Relaxed structures from a DFT study of the etch step (*Si)2(*SiF)Si• + C2F6(g) → (*Si)2(*SiF)SiF + CF3(CF2)(g) (the dangling bond taking F from C2F6) on Si(100)-(2×1), with one F on each dimer atom

They can include metastable forms and reference structures, such as a clean host or a free molecule. Learned potentials proposed many of the starting structures, and made any amorphous part.

A slab (C2F13H16Si56, net moment 1 μB), relaxed in r2SCAN+rVV10 with the first 32 atoms held:
87
Lattice="10.8715 0 0 0 10.8715 0 0 0 27.5" pbc="T T F"
H 0.806 0.806 6.004
H 6.24 0.804 6
H 1.912 1.912 6.004
H 7.35 1.914 6
H 3.523 3.523 6.004
H 8.957 3.522 6
H 4.63 4.63 6.004
H 10.068 4.632 6
H 0.804 6.24 6
H 6.241 6.241 6.004
H 1.914 7.35 6
H 7.348 7.348 6.004
H 3.522 8.957 6
H 8.959 8.959 6.004
H 4.632 10.068 6
H 10.066 10.066 6.004
Si 0 0 6.927
Si 5.436 0 6.927
Si 2.718 2.718 6.927
Si 8.154 2.718 6.927
Si 0 5.436 6.927
Si 5.436 5.436 6.927
Si 2.718 8.154 6.927
Si 8.154 8.154 6.927
Si 4.077 1.359 8.286
Si 9.513 1.359 8.286
Si 1.359 4.077 8.286
Si 6.795 4.077 8.286
Si 4.077 6.795 8.286
Si 9.513 6.795 8.286
Si 1.359 9.513 8.286
Si 6.795 9.513 8.286
Si 8.133 0.02 9.643
Si 5.451 2.702 9.645
Si 10.852 2.739 9.642
Si 8.178 5.415 9.642
Si 2.697 5.454 9.644
Si 0.019 8.133 9.643
Si 5.42 8.172 9.642
Si 2.739 10.849 9.64
Si 1.358 1.357 10.922
Si 4.072 4.079 10.939
Si 6.804 6.797 10.928
Si 9.51 9.509 10.93
Si 6.794 1.363 11.066
Si 9.516 4.079 11.073
Si 1.354 6.79 11.07
Si 4.08 9.511 11.067
Si 10.868 0.003 12.245
Si 2.708 2.716 12.26
Si 5.438 5.443 12.254
Si 8.158 8.151 12.266
Si 5.436 0.005 12.457
Si 8.151 2.724 12.459
Si 10.869 5.438 12.476
Si 2.715 8.15 12.452
Si 9.567 1.305 13.717
Si 4.018 1.415 13.725
Si 1.411 4.017 13.741
Si 6.737 4.142 13.726
Si 4.13 6.743 13.723
Si 6.849 9.463 13.725
Si 1.303 9.571 13.707
Si 9.456 6.852 13.752
Si 2.218 0.492 14.92
Si 0.504 2.196 14.928
Si 4.931 3.225 14.925
Si 3.24 4.919 14.883
Si 7.631 5.949 14.938
Si 5.927 7.665 14.928
Si 10.375 8.675 14.924
Si 8.656 10.376 14.925
F 2.599 0.097 16.426
F 0.118 2.527 16.449
F 5.334 2.821 16.422
F 5.536 8.049 16.435
F 10.799 8.337 16.433
F 8.271 10.767 16.431
F 7.962 5.56 16.46
F 10.765 5.407 16.598
C 10.704 5.402 17.944
F 1.906 4.28 18.101
F 1.944 6.449 18.052
F 10.042 4.328 18.345
F 10.07 6.491 18.354
C 1.276 5.386 18.502
F 1.249 5.415 19.83

A slab (C2F13H16Si56, net moment 1 μB), relaxed in r2SCAN+rVV10 with the first 32 atoms held:
87
Lattice="10.8715 0 0 0 10.8715 0 0 0 27.5" pbc="T T F"
H 0.806 0.806 6.004
H 6.24 0.804 6
H 1.912 1.912 6.004
H 7.35 1.914 6
H 3.523 3.523 6.004
H 8.957 3.522 6
H 4.63 4.63 6.004
H 10.068 4.632 6
H 0.804 6.24 6
H 6.241 6.241 6.004
H 1.914 7.35 6
H 7.348 7.348 6.004
H 3.522 8.957 6
H 8.959 8.959 6.004
H 4.632 10.068 6
H 10.066 10.066 6.004
Si 0 0 6.927
Si 5.436 0 6.927
Si 2.718 2.718 6.927
Si 8.154 2.718 6.927
Si 0 5.436 6.927
Si 5.436 5.436 6.927
Si 2.718 8.154 6.927
Si 8.154 8.154 6.927
Si 4.077 1.359 8.286
Si 9.513 1.359 8.286
Si 1.359 4.077 8.286
Si 6.795 4.077 8.286
Si 4.077 6.795 8.286
Si 9.513 6.795 8.286
Si 1.359 9.513 8.286
Si 6.795 9.513 8.286
Si 8.132 0.021 9.643
Si 5.45 2.702 9.646
Si 10.852 2.738 9.642
Si 8.178 5.415 9.641
Si 2.699 5.454 9.645
Si 0.019 8.133 9.643
Si 5.418 8.173 9.642
Si 2.739 10.849 9.64
Si 1.358 1.354 10.923
Si 4.072 4.078 10.942
Si 6.802 6.797 10.925
Si 9.51 9.51 10.929
Si 6.79 1.362 11.068
Si 9.516 4.078 11.07
Si 1.358 6.793 11.07
Si 4.078 9.512 11.068
Si 10.87 10.87 12.248
Si 2.705 2.715 12.262
Si 5.442 5.442 12.255
Si 8.153 8.154 12.26
Si 5.43 0.004 12.461
Si 8.149 2.724 12.456
Si 0.001 5.438 12.469
Si 2.716 8.155 12.459
Si 9.565 1.305 13.71
Si 4.011 1.415 13.73
Si 1.408 4.02 13.741
Si 6.743 4.143 13.729
Si 4.139 6.748 13.722
Si 9.457 6.854 13.735
Si 6.846 9.461 13.726
Si 1.302 9.572 13.722
Si 2.207 0.503 14.934
Si 0.487 2.207 14.932
Si 4.933 3.224 14.922
Si 3.247 4.92 14.868
Si 7.651 5.946 14.939
Si 5.937 7.658 14.935
Si 10.363 8.672 14.92
Si 8.652 10.379 14.92
F 2.589 0.11 16.44
F 0.057 2.554 16.439
F 5.328 2.827 16.423
F 8.036 5.56 16.447
F 5.541 8.042 16.441
F 10.748 8.314 16.436
F 8.27 10.77 16.426
F 0.271 5.449 16.823
F 1.82 4.283 17.808
F 2.24 7.029 17.795
C 0.827 5.155 18.006
C 1.4 6.44 18.652
F 10.785 4.608 18.792
F 0.42 7.279 18.958
F 2.066 6.12 19.759

A slab (C2F13H16Si56, net moment 1 μB), relaxed in r2SCAN+rVV10 with the first 32 atoms held:
87
Lattice="10.8715 0 0 0 10.8715 0 0 0 27.5" pbc="T T F"
H 0.806 0.806 6.004
H 6.24 0.804 6
H 1.912 1.912 6.004
H 7.35 1.914 6
H 3.523 3.523 6.004
H 8.957 3.522 6
H 4.63 4.63 6.004
H 10.068 4.632 6
H 0.804 6.24 6
H 6.241 6.241 6.004
H 1.914 7.35 6
H 7.348 7.348 6.004
H 3.522 8.957 6
H 8.959 8.959 6.004
H 4.632 10.068 6
H 10.066 10.066 6.004
Si 0 0 6.927
Si 5.436 0 6.927
Si 2.718 2.718 6.927
Si 8.154 2.718 6.927
Si 0 5.436 6.927
Si 5.436 5.436 6.927
Si 2.718 8.154 6.927
Si 8.154 8.154 6.927
Si 4.077 1.359 8.286
Si 9.513 1.359 8.286
Si 1.359 4.077 8.286
Si 6.795 4.077 8.286
Si 4.077 6.795 8.286
Si 9.513 6.795 8.286
Si 1.359 9.513 8.286
Si 6.795 9.513 8.286
Si 8.132 0.021 9.644
Si 5.45 2.702 9.645
Si 10.853 2.736 9.642
Si 8.178 5.415 9.64
Si 2.698 5.455 9.644
Si 0.019 8.133 9.642
Si 5.417 8.173 9.642
Si 2.74 10.849 9.641
Si 1.359 1.353 10.925
Si 4.072 4.078 10.94
Si 6.802 6.797 10.923
Si 9.51 9.511 10.928
Si 6.789 1.361 11.069
Si 9.516 4.076 11.069
Si 1.359 6.795 11.069
Si 4.079 9.513 11.07
Si 2.707 2.714 12.262
Si 5.442 5.443 12.253
Si 8.152 8.156 12.258
Si 10.87 10.868 12.25
Si 5.43 0.005 12.466
Si 8.15 2.721 12.457
Si 0 5.438 12.463
Si 2.715 8.158 12.46
Si 9.565 1.301 13.713
Si 4.011 1.417 13.736
Si 1.408 4.022 13.736
Si 6.741 4.141 13.725
Si 4.139 6.749 13.72
Si 9.456 6.853 13.727
Si 6.85 9.461 13.729
Si 1.301 9.573 13.728
Si 2.202 0.509 14.939
Si 0.482 2.216 14.931
Si 4.932 3.23 14.923
Si 3.243 4.925 14.867
Si 7.653 5.943 14.932
Si 5.94 7.655 14.933
Si 10.369 8.658 14.929
Si 8.658 10.372 14.928
F 2.585 0.11 16.444
F 0.038 2.589 16.427
F 5.345 2.836 16.421
F 8.045 5.554 16.438
F 5.546 8.033 16.441
F 10.762 8.264 16.433
F 8.273 10.767 16.433
F 2.606 2.906 17.622
F 1.068 5.172 17.551
F 3.679 4.665 18.31
C 2.693 3.816 18.6
C 1.356 4.589 18.721
F 0.375 3.759 19.048
F 2.967 3.198 19.741
F 1.47 5.53 19.653

A slab (C2F13H16Si56, net moment 1 μB), relaxed in r2SCAN+rVV10 with the first 32 atoms held:
87
Lattice="10.8715 0 0 0 10.8715 0 0 0 27.5" pbc="T T F"
H 0.806 0.806 6.004
H 6.24 0.804 6
H 1.912 1.912 6.004
H 7.35 1.914 6
H 3.523 3.523 6.004
H 8.957 3.522 6
H 4.63 4.63 6.004
H 10.068 4.632 6
H 0.804 6.24 6
H 6.241 6.241 6.004
H 1.914 7.35 6
H 7.348 7.348 6.004
H 3.522 8.957 6
H 8.959 8.959 6.004
H 4.632 10.068 6
H 10.066 10.066 6.004
Si 0 0 6.927
Si 5.436 0 6.927
Si 2.718 2.718 6.927
Si 8.154 2.718 6.927
Si 0 5.436 6.927
Si 5.436 5.436 6.927
Si 2.718 8.154 6.927
Si 8.154 8.154 6.927
Si 4.077 1.359 8.286
Si 9.513 1.359 8.286
Si 1.359 4.077 8.286
Si 6.795 4.077 8.286
Si 4.077 6.795 8.286
Si 9.513 6.795 8.286
Si 1.359 9.513 8.286
Si 6.795 9.513 8.286
Si 8.133 0.02 9.643
Si 5.451 2.702 9.645
Si 10.852 2.739 9.642
Si 8.178 5.415 9.642
Si 2.698 5.454 9.644
Si 0.019 8.133 9.643
Si 5.42 8.172 9.642
Si 2.74 10.849 9.64
Si 1.358 1.357 10.922
Si 4.073 4.079 10.939
Si 6.804 6.797 10.928
Si 9.51 9.51 10.93
Si 6.794 1.363 11.067
Si 9.516 4.079 11.073
Si 1.355 6.79 11.07
Si 4.08 9.511 11.067
Si 10.869 0.003 12.246
Si 2.708 2.716 12.259
Si 5.441 5.443 12.254
Si 8.158 8.152 12.266
Si 5.436 0.004 12.458
Si 8.151 2.724 12.46
Si 10.87 5.438 12.475
Si 2.716 8.151 12.453
Si 9.567 1.305 13.718
Si 4.018 1.415 13.724
Si 1.411 4.017 13.74
Si 6.739 4.142 13.728
Si 4.132 6.744 13.722
Si 6.849 9.463 13.726
Si 1.303 9.57 13.708
Si 9.456 6.852 13.75
Si 2.218 0.493 14.92
Si 0.505 2.196 14.928
Si 4.931 3.224 14.925
Si 3.241 4.919 14.88
Si 7.635 5.949 14.94
Si 5.929 7.663 14.929
Si 10.375 8.674 14.923
Si 8.656 10.375 14.926
F 2.599 0.098 16.426
F 0.12 2.529 16.449
F 5.332 2.821 16.423
F 5.535 8.046 16.436
F 10.795 8.333 16.433
F 8.273 10.765 16.432
F 7.973 5.564 16.462
F 10.771 5.403 16.624
F 1.971 4.27 18.049
C 10.772 5.406 17.971
F 2.021 6.439 17.964
F 10.126 4.335 18.408
F 10.159 6.498 18.404
C 1.367 5.388 18.463
F 1.404 5.438 19.788
